Relaxed structures from a DFT study of an adatom of Mo on free-standing monolayer MoS2 (2H) under 2% biaxial compression

They can include metastable forms and reference structures, such as a clean host or a free molecule. Learned potentials proposed many of the starting structures, and made any amorphous part.

A slab (Mo37S72, charge +1, net moment 5 μB), relaxed in r2SCAN+rVV10:
109
Lattice="18.6531 0 0 -9.3265 16.154 0 0 0 19" pbc="T T F"
S 0.003 1.797 7.032
S 3.111 1.797 7.007
S 6.22 1.795 6.998
S 9.328 1.795 7
S 12.437 1.798 7.01
S 15.544 1.797 7.034
S -1.554 4.482 7.018
S 1.557 4.487 7.008
S 4.665 4.488 6.999
S 7.773 4.487 6.997
S 10.882 4.487 7.002
S 13.988 4.486 7.011
S -3.109 7.175 7.006
S 0 7.175 7.006
S 3.11 7.18 6.999
S 6.219 7.179 6.997
S 9.327 7.179 6.997
S 12.435 7.179 7.001
S -4.664 9.871 7.001
S -1.554 9.87 7.001
S 1.555 9.872 7
S 4.664 9.871 6.999
S 7.773 9.87 7
S 10.881 9.87 7
S -6.221 12.565 7.004
S -3.11 12.564 7
S 0.002 12.565 7
S 3.113 12.566 7.005
S 6.22 12.562 7.008
S 9.325 12.562 7.008
S -7.777 15.259 7.015
S -4.666 15.258 7.004
S -1.553 15.257 7
S 1.559 15.259 7.005
S 4.67 15.26 7.017
S 7.774 15.255 7.032
Mo 3.111 0.001 8.588
Mo 6.219 0.001 8.577
Mo 9.326 0.001 8.578
Mo 12.435 0.002 8.589
Mo -1.553 2.7 8.605
Mo 1.573 2.702 8.592
Mo 4.67 2.694 8.579
Mo 7.773 2.693 8.576
Mo 10.877 2.694 8.582
Mo 13.975 2.701 8.595
Mo -3.11 5.385 8.59
Mo 0.003 5.385 8.589
Mo 3.114 5.389 8.58
Mo 6.22 5.385 8.575
Mo 9.326 5.385 8.576
Mo 12.432 5.388 8.583
Mo -4.665 8.077 8.58
Mo -1.554 8.076 8.581
Mo 1.556 8.077 8.579
Mo 4.665 8.076 8.576
Mo 7.773 8.075 8.575
Mo 10.88 8.076 8.577
Mo -3.109 10.769 8.577
Mo 0.001 10.769 8.577
Mo 3.11 10.768 8.578
Mo 6.217 10.763 8.58
Mo 9.328 10.763 8.58
Mo 12.435 10.767 8.579
Mo 7.773 13.443 8.592
Mo -7.772 13.459 8.588
Mo -4.663 13.461 8.579
Mo -1.554 13.462 8.577
Mo 1.556 13.462 8.58
Mo 4.665 13.46 8.588
Mo -9.318 16.15 8.603
Mo 6.213 16.15 8.603
S 0.024 1.808 10.187
S 3.13 1.798 10.164
S 6.224 1.795 10.155
S 9.321 1.795 10.156
S 12.418 1.797 10.166
S 15.527 1.805 10.19
S -1.553 4.502 10.173
S 1.568 4.502 10.164
S 4.671 4.491 10.155
S 7.772 4.488 10.153
S 10.874 4.491 10.157
S 13.979 4.502 10.167
S -3.111 7.186 10.16
S 0.003 7.186 10.16
S 3.113 7.184 10.155
S 6.219 7.178 10.153
S 9.325 7.178 10.154
S 12.432 7.184 10.157
S -4.663 9.872 10.156
S -1.554 9.874 10.155
S 1.555 9.872 10.155
S 4.662 9.867 10.155
S 7.772 9.863 10.156
S 10.883 9.866 10.156
S 6.212 12.546 10.164
S 9.334 12.546 10.164
S -6.213 12.559 10.158
S -3.108 12.564 10.155
S -0.001 12.564 10.155
S 3.105 12.559 10.159
S -7.758 15.249 10.171
S 4.652 15.249 10.171
S 7.773 15.232 10.187
S -4.656 15.255 10.158
S -1.554 15.256 10.154
S 1.549 15.255 10.159
Mo 17.126 0.887 12.003

A slab (Mo37S72, charge +1, net moment 5 μB), relaxed in HSE06:
109
Lattice="18.5239 0 0 -9.262 16.0422 0 0 0 19" pbc="T T F"
S 6.171 1.784 7.034
S 9.263 1.784 7.024
S 12.354 1.784 7.034
S -1.544 4.446 7.046
S 1.545 4.446 7.046
S 4.631 4.452 7.034
S 7.719 4.456 7.024
S 10.807 4.456 7.024
S 13.894 4.452 7.034
S -3.088 7.126 7.026
S 0.001 7.122 7.029
S 3.089 7.126 7.026
S 6.177 7.129 7.025
S 9.263 7.13 7.024
S 12.348 7.129 7.025
S -4.634 9.804 7.026
S -1.545 9.802 7.022
S 1.546 9.802 7.022
S 4.635 9.804 7.026
S 7.722 9.806 7.034
S 10.803 9.806 7.034
S -6.183 12.481 7.046
S -3.093 12.481 7.03
S 0.001 12.479 7.022
S 3.095 12.481 7.029
S 6.185 12.481 7.046
S -4.639 15.156 7.046
S -1.546 15.153 7.026
S 1.547 15.153 7.026
S 4.64 15.156 7.046
S 0.001 1.77 7.092
S 3.085 1.78 7.056
S 15.44 1.78 7.056
S 9.263 12.481 7.056
S -7.728 15.157 7.092
S 7.73 15.157 7.092
Mo 3.1 0.006 8.635
Mo 6.18 0.001 8.604
Mo 9.263 0.001 8.594
Mo 12.345 0.001 8.604
Mo 15.425 0.006 8.635
Mo 1.556 2.681 8.635
Mo 4.637 2.676 8.613
Mo 7.721 2.675 8.596
Mo 10.804 2.675 8.596
Mo 13.888 2.677 8.613
Mo 16.969 2.681 8.635
Mo 0.001 5.347 8.61
Mo 6.178 5.348 8.596
Mo 9.263 5.347 8.593
Mo 12.348 5.348 8.596
Mo -3.09 5.351 8.604
Mo 3.092 5.351 8.604
Mo -4.631 8.02 8.594
Mo -1.544 8.021 8.594
Mo 1.545 8.021 8.594
Mo 4.633 8.02 8.594
Mo 7.719 8.018 8.596
Mo 10.806 8.018 8.596
Mo -6.173 10.69 8.604
Mo -3.087 10.694 8.594
Mo 0.001 10.695 8.59
Mo 3.088 10.694 8.594
Mo 6.174 10.69 8.604
Mo 9.263 10.688 8.613
Mo -4.63 13.368 8.61
Mo -1.543 13.369 8.594
Mo 1.544 13.369 8.594
Mo 4.632 13.368 8.61
Mo 7.718 13.354 8.635
Mo 10.807 13.354 8.635
Mo 0.001 0 8.67
S 0.001 1.844 10.225
S 3.108 1.794 10.197
S 6.189 1.785 10.173
S 9.263 1.783 10.164
S 12.337 1.785 10.173
S 15.417 1.794 10.197
S -1.553 4.481 10.185
S 1.554 4.481 10.185
S 4.641 4.466 10.173
S 7.722 4.458 10.164
S 10.803 4.458 10.164
S 13.885 4.466 10.173
S -3.089 7.138 10.166
S 0.001 7.139 10.167
S 3.09 7.138 10.166
S 6.176 7.129 10.164
S 9.263 7.126 10.164
S 12.35 7.129 10.164
S -4.624 9.797 10.166
S -1.541 9.804 10.16
S 1.542 9.804 10.16
S 4.626 9.797 10.166
S 7.714 9.79 10.173
S 10.811 9.79 10.173
S -6.157 12.456 10.185
S -3.078 12.472 10.167
S 0.001 12.475 10.16
S 3.08 12.472 10.167
S 6.158 12.456 10.185
S 9.263 12.453 10.197
S -7.664 15.12 10.226
S -4.604 15.146 10.185
S -1.535 15.148 10.166
S 1.536 15.148 10.166
S 4.605 15.146 10.185
S 7.666 15.12 10.226
Mo 0 0.002 11.978

A slab (Mo37S72, charge +1, net moment 5 μB), relaxed in HSE06:
109
Lattice="18.5239 0 0 -9.262 16.0422 0 0 0 19" pbc="T T F"
S 3.087 1.786 6.946
S 6.175 1.784 6.937
S 9.263 1.784 6.938
S 12.352 1.787 6.948
S -1.544 4.454 6.948
S 1.547 4.453 6.946
S 4.632 4.456 6.939
S 7.719 4.457 6.936
S 10.806 4.456 6.94
S 13.89 4.454 6.948
S -3.089 7.127 6.941
S 0.001 7.127 6.94
S 3.089 7.129 6.938
S 6.176 7.129 6.936
S 9.262 7.129 6.936
S 12.348 7.129 6.938
S -4.632 9.802 6.936
S -1.543 9.802 6.935
S 1.545 9.803 6.936
S 4.633 9.803 6.938
S 7.718 9.803 6.939
S 10.804 9.802 6.938
S -6.178 12.477 6.94
S -3.088 12.478 6.935
S 0.002 12.478 6.935
S 3.091 12.478 6.94
S 6.18 12.476 6.947
S 9.259 12.475 6.947
S -7.719 15.151 6.948
S -4.633 15.153 6.94
S -1.543 15.152 6.935
S 1.547 15.154 6.94
S 4.634 15.152 6.948
S 0.005 1.785 6.96
S 15.433 1.786 6.961
S 7.72 15.146 6.961
Mo 3.089 0.001 8.514
Mo 6.176 0.001 8.506
Mo 9.262 0.001 8.506
Mo 12.349 0.001 8.515
Mo -1.542 2.68 8.522
Mo 1.556 2.68 8.524
Mo 4.636 2.675 8.511
Mo 7.719 2.675 8.506
Mo 10.802 2.675 8.512
Mo 13.883 2.68 8.525
Mo -3.089 5.348 8.516
Mo 0.002 5.348 8.515
Mo 6.177 5.348 8.507
Mo 9.261 5.348 8.507
Mo 3.092 5.35 8.511
Mo 12.346 5.35 8.512
Mo -4.632 8.021 8.507
Mo -1.544 8.021 8.507
Mo 1.545 8.021 8.507
Mo 4.633 8.02 8.506
Mo 7.719 8.019 8.507
Mo 10.805 8.02 8.507
Mo -6.175 10.693 8.507
Mo -3.087 10.695 8.504
Mo 0.001 10.695 8.504
Mo 3.088 10.694 8.507
Mo 6.174 10.69 8.511
Mo 9.263 10.69 8.511
Mo -7.718 13.366 8.515
Mo -4.631 13.368 8.506
Mo -1.543 13.369 8.503
Mo 1.544 13.369 8.506
Mo 4.632 13.367 8.515
Mo 7.72 13.355 8.524
Mo -9.255 16.039 8.521
Mo 6.17 16.039 8.522
S 0.008 1.786 10.097
S 3.104 1.783 10.085
S 6.18 1.782 10.077
S 9.257 1.782 10.077
S 12.334 1.783 10.086
S 15.433 1.786 10.098
S -1.543 4.469 10.086
S 1.553 4.469 10.085
S 4.638 4.459 10.079
S 7.719 4.457 10.076
S 10.8 4.459 10.079
S 13.885 4.47 10.086
S -3.089 7.136 10.078
S 0.001 7.136 10.078
S 3.09 7.134 10.077
S 6.176 7.129 10.076
S 9.261 7.129 10.076
S 12.347 7.135 10.078
S -4.63 9.804 10.074
S -1.543 9.806 10.073
S 1.543 9.804 10.074
S 4.628 9.799 10.077
S 7.718 9.796 10.079
S 10.808 9.799 10.077
S -6.17 12.472 10.078
S -3.085 12.477 10.073
S -0.001 12.477 10.073
S 3.083 12.473 10.078
S 6.168 12.463 10.085
S 9.27 12.462 10.085
S -7.706 15.144 10.085
S -4.625 15.149 10.077
S -1.543 15.149 10.074
S 1.538 15.149 10.078
S 4.621 15.144 10.085
S 7.72 15.144 10.096
Mo 16.997 0.879 12.065

A slab (Mo37S72, net moment 6 μB), relaxed in HSE06:
109
Lattice="18.5239 0 0 -9.262 16.0422 0 0 0 19" pbc="T T F"
S 6.174 1.782 6.944
S 9.263 1.782 6.944
S -1.544 4.45 6.949
S 1.543 4.453 6.948
S 4.631 4.456 6.945
S 7.718 4.456 6.944
S 10.806 4.456 6.945
S 13.893 4.453 6.948
S -3.088 7.129 6.945
S 0.001 7.129 6.945
S 3.09 7.131 6.947
S 12.347 7.131 6.948
S -4.636 9.806 6.95
S -1.544 9.804 6.945
S 1.549 9.806 6.949
S -3.09 12.478 6.948
S 0.003 12.478 6.947
S -1.544 15.15 6.945
S 0 1.771 6.961
S 3.086 1.779 6.951
S 12.35 1.779 6.95
S 15.437 1.771 6.961
S 6.177 7.132 6.95
S 9.26 7.132 6.951
S 4.64 9.808 6.96
S 7.719 9.807 6.966
S 10.797 9.808 6.961
S -6.184 12.482 6.961
S 3.097 12.482 6.96
S 6.186 12.483 6.983
S 9.251 12.483 6.983
S -7.722 15.148 6.966
S 4.635 15.149 6.965
S 7.719 15.138 6.983
S -4.634 15.151 6.951
S 1.547 15.151 6.95
Mo 0.005 -0.001 8.54
Mo 3.092 0.002 8.524
Mo 6.176 0 8.515
Mo 9.261 0 8.514
Mo 12.344 0.002 8.523
Mo 15.431 -0.001 8.54
Mo -1.544 2.672 8.526
Mo 1.546 2.674 8.521
Mo 4.632 2.674 8.515
Mo 7.718 2.673 8.512
Mo 10.804 2.674 8.514
Mo 13.891 2.674 8.521
Mo -3.087 5.347 8.515
Mo 0 5.347 8.515
Mo 3.088 5.347 8.514
Mo 6.175 5.345 8.514
Mo 9.262 5.345 8.515
Mo 12.349 5.347 8.514
Mo -4.631 8.021 8.515
Mo -1.544 8.021 8.513
Mo 1.544 8.021 8.515
Mo 4.631 8.018 8.521
Mo 7.718 8.015 8.524
Mo 10.805 8.018 8.521
Mo -6.176 10.695 8.526
Mo -3.087 10.694 8.515
Mo 0 10.694 8.515
Mo 3.089 10.695 8.525
Mo 6.178 10.69 8.54
Mo 9.259 10.69 8.54
Mo -7.716 13.373 8.54
Mo -4.629 13.37 8.521
Mo -1.544 13.369 8.514
Mo 1.542 13.37 8.521
Mo 4.629 13.373 8.539
Mo 7.718 13.368 8.564
S 0.005 1.795 10.098
S 3.094 1.787 10.089
S 6.177 1.783 10.082
S 9.26 1.783 10.082
S 12.343 1.787 10.089
S 15.432 1.794 10.097
S -1.544 4.46 10.086
S 1.545 4.459 10.085
S 4.631 4.456 10.083
S 7.718 4.453 10.082
S 10.805 4.455 10.083
S 13.892 4.459 10.085
S -3.086 7.13 10.083
S -0.001 7.13 10.082
S 3.085 7.127 10.085
S 6.173 7.122 10.089
S 9.263 7.121 10.089
S 12.352 7.127 10.085
S -4.627 9.801 10.087
S -1.543 9.802 10.082
S 1.54 9.801 10.086
S 4.623 9.793 10.097
S 7.718 9.785 10.109
S 10.814 9.793 10.098
S -6.162 12.475 10.098
S -3.083 12.476 10.085
S -0.003 12.476 10.085
S 3.074 12.475 10.097
S 6.152 12.464 10.143
S 9.285 12.464 10.144
S -7.703 15.159 10.109
S -4.623 15.154 10.089
S -1.543 15.151 10.083
S 1.536 15.153 10.088
S 4.615 15.159 10.109
S 7.718 15.177 10.143
Mo 7.719 13.368 12.056

A slab (Mo37S72, net moment 4 μB), relaxed in HSE06:
109
Lattice="18.5239 0 0 -9.262 16.0422 0 0 0 19" pbc="T T F"
S -0.004 1.778 7.217
S 3.089 1.775 7.206
S 6.18 1.778 7.205
S 9.27 1.778 7.217
S 12.356 1.77 7.235
S 15.435 1.766 7.243
S -1.549 4.449 7.212
S 1.542 4.457 7.196
S 4.635 4.454 7.198
S 7.725 4.454 7.206
S 10.809 4.451 7.216
S 13.892 4.45 7.22
S -3.093 7.13 7.211
S -0.005 7.132 7.201
S 3.086 7.131 7.197
S 6.182 7.132 7.208
S 9.263 7.133 7.218
S 12.347 7.132 7.216
S -4.642 9.809 7.221
S -1.547 9.807 7.21
S 1.546 9.81 7.212
S 4.633 9.808 7.218
S 7.722 9.803 7.227
S 10.798 9.813 7.232
S -6.187 12.477 7.23
S -3.09 12.477 7.214
S 0.004 12.481 7.218
S 3.099 12.486 7.242
S -7.715 15.148 7.221
S -4.633 15.148 7.215
S -1.538 15.15 7.215
S 1.557 15.151 7.235
S 6.19 12.491 7.298
S 9.228 12.495 7.294
S 4.643 15.144 7.269
S 7.713 15.128 7.297
Mo 0.031 0.006 8.799
Mo 3.091 0.001 8.789
Mo 6.177 0 8.779
Mo 9.263 -0.001 8.79
Mo 12.35 -0.001 8.82
Mo 15.433 0.011 8.843
Mo -1.542 2.676 8.794
Mo 1.55 2.682 8.771
Mo 4.635 2.673 8.769
Mo 7.72 2.672 8.777
Mo 10.807 2.673 8.791
Mo 13.892 2.678 8.801
Mo -3.087 5.35 8.782
Mo 0.001 5.349 8.77
Mo 3.087 5.347 8.763
Mo 6.176 5.344 8.771
Mo 9.263 5.345 8.781
Mo 12.349 5.349 8.785
Mo -4.632 8.022 8.784
Mo -1.545 8.021 8.775
Mo 1.542 8.019 8.77
Mo 4.626 8.011 8.773
Mo 7.719 8.017 8.792
Mo 10.807 8.019 8.789
Mo -3.089 10.695 8.783
Mo -0.003 10.693 8.781
Mo 3.084 10.691 8.793
Mo 6.18 10.664 8.803
Mo 9.245 10.68 8.813
Mo 12.344 10.697 8.798
Mo -7.715 13.393 8.807
Mo -4.629 13.368 8.786
Mo -1.545 13.367 8.783
Mo 1.538 13.366 8.799
Mo 4.618 13.365 8.842
Mo 7.708 13.373 8.881
S 3.094 1.793 10.343
S 6.174 1.785 10.343
S -1.537 4.467 10.349
S 1.548 4.463 10.337
S 4.63 4.456 10.335
S 7.715 4.454 10.344
S -3.084 7.132 10.349
S 0.001 7.129 10.339
S 3.082 7.121 10.337
S 6.167 7.118 10.345
S -1.545 9.799 10.348
S 1.536 9.792 10.349
S 0.023 1.807 10.353
S 9.257 1.785 10.354
S 12.344 1.794 10.372
S 15.435 1.818 10.381
S 10.804 4.459 10.354
S 13.893 4.469 10.358
S 9.264 7.121 10.355
S 12.352 7.129 10.355
S -4.629 9.803 10.355
S 4.617 9.769 10.355
S 7.716 9.784 10.382
S 10.808 9.789 10.368
S -6.163 12.485 10.364
S -3.086 12.475 10.353
S -0.012 12.47 10.356
S 3.053 12.46 10.38
S 1.53 15.149 10.371
S -7.703 15.162 10.38
S -4.623 15.153 10.352
S -1.548 15.15 10.352
S 4.623 15.155 10.404
S 6.076 12.378 10.476
S 9.316 12.448 10.495
S 7.757 15.279 10.48
Mo 7.695 13.381 11.804

A slab (Mo37S72, net moment 6 μB), relaxed in HSE06:
109
Lattice="18.5239 0 0 -9.262 16.0422 0 0 0 19" pbc="T T F"
S -0.007 1.778 6.881
S 3.084 1.783 6.865
S 6.174 1.781 6.857
S 9.263 1.781 6.857
S 12.353 1.784 6.865
S 15.445 1.778 6.882
S -1.543 4.447 6.877
S 1.544 4.452 6.864
S 4.63 4.455 6.857
S 7.719 4.455 6.854
S 10.807 4.455 6.857
S 13.894 4.452 6.865
S -3.085 7.124 6.865
S -0.001 7.124 6.865
S 3.086 7.13 6.857
S 6.175 7.13 6.854
S 9.263 7.13 6.854
S 12.351 7.13 6.857
S -4.63 9.804 6.86
S -1.543 9.802 6.861
S 1.544 9.804 6.86
S 4.631 9.805 6.857
S 7.719 9.805 6.857
S 10.807 9.805 6.857
S -6.179 12.481 6.865
S -3.088 12.478 6.861
S 0.002 12.478 6.861
S 3.092 12.481 6.865
S 6.178 12.479 6.865
S 9.26 12.48 6.865
S -7.726 15.155 6.877
S -4.636 15.153 6.865
S -1.543 15.151 6.86
S 1.55 15.153 6.865
S 4.639 15.155 6.877
S 7.719 15.16 6.882
Mo 3.087 0.004 8.438
Mo 6.175 0 8.429
Mo 9.262 0 8.429
Mo 12.351 0.004 8.438
Mo 1.547 2.675 8.433
Mo 4.634 2.674 8.428
Mo 7.719 2.674 8.424
Mo 10.803 2.674 8.428
Mo 13.89 2.675 8.433
Mo 0.003 5.344 8.438
Mo 3.09 5.349 8.428
Mo 6.176 5.348 8.423
Mo 9.261 5.348 8.423
Mo 12.348 5.349 8.428
Mo 15.434 5.344 8.438
Mo -4.631 8.021 8.429
Mo -1.543 8.02 8.432
Mo 1.545 8.021 8.428
Mo 4.632 8.021 8.424
Mo 7.719 8.02 8.423
Mo 10.806 8.021 8.424
Mo -6.175 10.694 8.429
Mo -3.087 10.695 8.429
Mo 0.001 10.695 8.429
Mo 3.088 10.694 8.428
Mo 6.175 10.692 8.428
Mo 9.263 10.692 8.428
Mo -4.631 13.369 8.432
Mo -1.543 13.368 8.429
Mo 1.545 13.369 8.432
Mo 4.635 13.367 8.438
Mo 7.719 13.365 8.433
Mo 10.802 13.367 8.438
Mo -0.002 0.001 8.458
Mo 15.439 0.001 8.458
Mo -1.543 2.671 8.458
S -0.003 1.78 10.041
S 3.096 1.788 10.005
S 6.178 1.784 9.996
S 9.26 1.784 9.996
S 12.341 1.788 10.005
S 15.44 1.78 10.041
S -1.543 4.467 10.015
S 1.553 4.461 10.004
S 4.636 4.459 9.994
S 7.719 4.458 9.992
S 10.802 4.459 9.994
S 13.884 4.461 10.005
S -3.089 7.132 10
S 0.003 7.132 10
S 3.09 7.131 9.996
S 6.177 7.129 9.992
S 9.261 7.129 9.992
S 12.347 7.131 9.996
S -4.631 9.803 9.997
S -1.543 9.804 9.998
S 1.545 9.803 9.997
S 4.631 9.8 9.996
S 7.719 9.798 9.994
S 10.806 9.8 9.996
S -6.173 12.474 10
S -3.086 12.476 9.999
S -0.001 12.476 9.998
S 3.087 12.474 10
S 6.176 12.467 10.005
S 9.262 12.467 10.005
S -7.708 15.145 10.016
S 4.621 15.145 10.015
S -4.627 15.152 10
S -1.543 15.151 9.997
S 1.541 15.151 10
S 7.719 15.155 10.041
Mo 16.989 0.891 12.146

A slab (Mo37S72, net moment 4 μB), relaxed in HSE06:
109
Lattice="18.5239 0 0 -9.262 16.0422 0 0 0 19" pbc="T T F"
S 0.002 1.759 7.24
S 3.078 1.769 7.229
S 6.163 1.784 7.205
S 9.253 1.788 7.193
S 12.346 1.783 7.197
S 15.438 1.776 7.217
S -1.54 4.447 7.204
S 1.545 4.449 7.211
S 4.629 4.457 7.212
S 7.711 4.465 7.205
S 10.797 4.464 7.195
S 13.891 4.458 7.193
S -3.089 7.131 7.193
S 0.005 7.127 7.197
S 3.094 7.132 7.211
S 6.181 7.144 7.229
S 9.251 7.146 7.224
S 12.342 7.138 7.201
S -4.644 9.811 7.21
S -1.545 9.804 7.193
S 1.554 9.805 7.204
S 4.653 9.814 7.24
S -3.098 12.479 7.201
S -0.002 12.478 7.193
S 3.094 12.479 7.216
S 4.634 15.15 7.226
S -4.651 15.152 7.224
S -1.555 15.155 7.195
S 1.541 15.154 7.197
S 7.729 9.824 7.278
S 10.787 9.824 7.253
S -6.202 12.483 7.253
S 6.196 12.488 7.3
S -7.731 15.131 7.279
S 7.72 15.128 7.299
S 9.233 12.494 7.354
Mo 0.009 0.006 8.84
Mo 3.088 0 8.816
Mo 6.172 0.002 8.775
Mo 9.254 0.004 8.761
Mo 12.336 0.007 8.776
Mo 15.411 0.02 8.808
Mo 1.542 2.68 8.794
Mo 4.628 2.675 8.783
Mo 7.713 2.676 8.768
Mo 10.799 2.678 8.761
Mo 13.885 2.682 8.769
Mo 16.976 2.677 8.789
Mo -3.088 5.349 8.763
Mo -0.001 5.349 8.772
Mo 3.085 5.349 8.779
Mo 6.172 5.349 8.783
Mo 9.259 5.349 8.775
Mo 12.348 5.348 8.762
Mo -4.628 8.019 8.768
Mo -1.543 8.021 8.761
Mo 1.542 8.021 8.771
Mo 4.625 8.019 8.794
Mo 7.719 8.02 8.816
Mo 10.811 8.014 8.79
Mo -6.166 10.69 8.81
Mo -3.084 10.693 8.768
Mo -0.002 10.695 8.763
Mo 3.083 10.697 8.789
Mo 6.175 10.684 8.84
Mo -4.622 13.367 8.79
Mo -1.545 13.369 8.762
Mo 1.532 13.371 8.769
Mo 4.602 13.381 8.808
Mo 9.278 10.679 8.876
Mo -7.697 13.362 8.877
Mo 7.695 13.383 8.891
S 6.178 1.785 10.343
S 9.258 1.785 10.33
S 12.335 1.796 10.335
S -1.549 4.469 10.342
S 4.628 4.458 10.349
S 7.718 4.452 10.343
S 10.807 4.455 10.333
S 13.889 4.465 10.332
S -3.083 7.129 10.331
S -0.005 7.133 10.336
S 12.363 7.117 10.341
S -1.54 9.8 10.331
S 1.53 9.802 10.342
S -3.069 12.471 10.341
S -0.01 12.476 10.332
S -1.542 15.151 10.333
S 1.525 15.157 10.335
S 0 1.817 10.375
S 3.093 1.798 10.365
S 15.415 1.817 10.358
S 1.54 4.47 10.351
S 3.074 7.126 10.351
S 6.164 7.117 10.365
S 9.271 7.113 10.362
S -4.607 9.79 10.35
S 4.602 9.786 10.375
S 7.71 9.779 10.414
S 10.849 9.756 10.392
S -6.111 12.463 10.392
S 3.047 12.479 10.357
S 6.07 12.458 10.448
S -7.702 15.17 10.414
S -4.612 15.151 10.362
S 4.595 15.172 10.366
S 7.683 15.253 10.449
S 9.528 12.323 10.648
Mo 7.824 13.308 11.807

A slab (Mo37S72, charge +2, net moment 4 μB), relaxed in HSE06:
109
Lattice="18.5239 0 0 -9.262 16.0422 0 0 0 19" pbc="T T F"
S 3.084 1.785 7.123
S 6.171 1.786 7.092
S 9.263 1.785 7.077
S 12.355 1.786 7.092
S 15.441 1.785 7.124
S -1.546 4.434 7.13
S 1.546 4.434 7.129
S 4.63 4.454 7.098
S 7.719 4.459 7.079
S 10.807 4.459 7.08
S 13.895 4.454 7.099
S -3.088 7.122 7.095
S 0 7.109 7.103
S 3.089 7.122 7.094
S 6.177 7.132 7.086
S 9.263 7.135 7.084
S 12.348 7.131 7.087
S -4.637 9.804 7.093
S -1.546 9.796 7.087
S 1.546 9.796 7.087
S 4.638 9.804 7.091
S 7.724 9.81 7.102
S 10.801 9.81 7.103
S -6.192 12.483 7.121
S -3.099 12.479 7.093
S 0 12.475 7.081
S 3.099 12.479 7.092
S 6.192 12.483 7.12
S 9.263 12.484 7.136
S -4.641 15.158 7.112
S -1.547 15.152 7.082
S 1.548 15.152 7.082
S 4.642 15.158 7.111
S 0 1.774 7.174
S -7.727 15.154 7.163
S 7.728 15.154 7.162
Mo 9.262 0.002 8.648
Mo 9.263 5.349 8.65
Mo 3.104 0.018 8.705
Mo 6.183 0.003 8.664
Mo 12.342 0.003 8.663
Mo 15.421 0.017 8.705
Mo 1.574 2.666 8.722
Mo 4.643 2.679 8.68
Mo 7.723 2.677 8.651
Mo 10.802 2.677 8.651
Mo 13.882 2.679 8.68
Mo 16.952 2.666 8.723
Mo 0 5.337 8.691
Mo 3.096 5.349 8.676
Mo 6.181 5.349 8.657
Mo 12.345 5.349 8.658
Mo 15.429 5.349 8.677
Mo -1.545 8.016 8.663
Mo 1.545 8.016 8.662
Mo 4.634 8.019 8.659
Mo 7.72 8.019 8.66
Mo 10.805 8.019 8.66
Mo 13.891 8.019 8.66
Mo -3.088 10.693 8.658
Mo 0 10.692 8.652
Mo 3.089 10.692 8.657
Mo 6.175 10.689 8.674
Mo 9.262 10.688 8.688
Mo 12.35 10.689 8.675
Mo -4.632 13.37 8.678
Mo -1.543 13.369 8.652
Mo 1.544 13.369 8.652
Mo 4.633 13.369 8.677
Mo 7.72 13.355 8.719
Mo 10.804 13.356 8.72
Mo -9.262 16.04 8.727
S 6.2 1.786 10.234
S 9.262 1.783 10.219
S 12.324 1.786 10.234
S 4.652 4.469 10.24
S 7.726 4.458 10.222
S 10.799 4.458 10.222
S 13.873 4.469 10.241
S -3.093 7.139 10.236
S 0.001 7.138 10.239
S 3.094 7.14 10.235
S 6.178 7.128 10.228
S 9.262 7.123 10.226
S 12.347 7.128 10.229
S -4.623 9.796 10.233
S -1.541 9.804 10.225
S 1.542 9.804 10.225
S 4.624 9.796 10.232
S 7.712 9.785 10.243
S 10.812 9.785 10.244
S -3.075 12.473 10.23
S 0 12.475 10.219
S 3.076 12.473 10.229
S -4.594 15.15 10.249
S -1.531 15.149 10.223
S 1.532 15.149 10.223
S 4.595 15.149 10.248
S 0.002 1.824 10.311
S 3.135 1.795 10.277
S 15.39 1.793 10.277
S -1.563 4.482 10.262
S 1.564 4.482 10.261
S 9.261 12.444 10.279
S -6.151 12.452 10.258
S 6.151 12.452 10.257
S -7.655 15.134 10.302
S 7.655 15.133 10.3
Mo 0.006 0.079 11.923
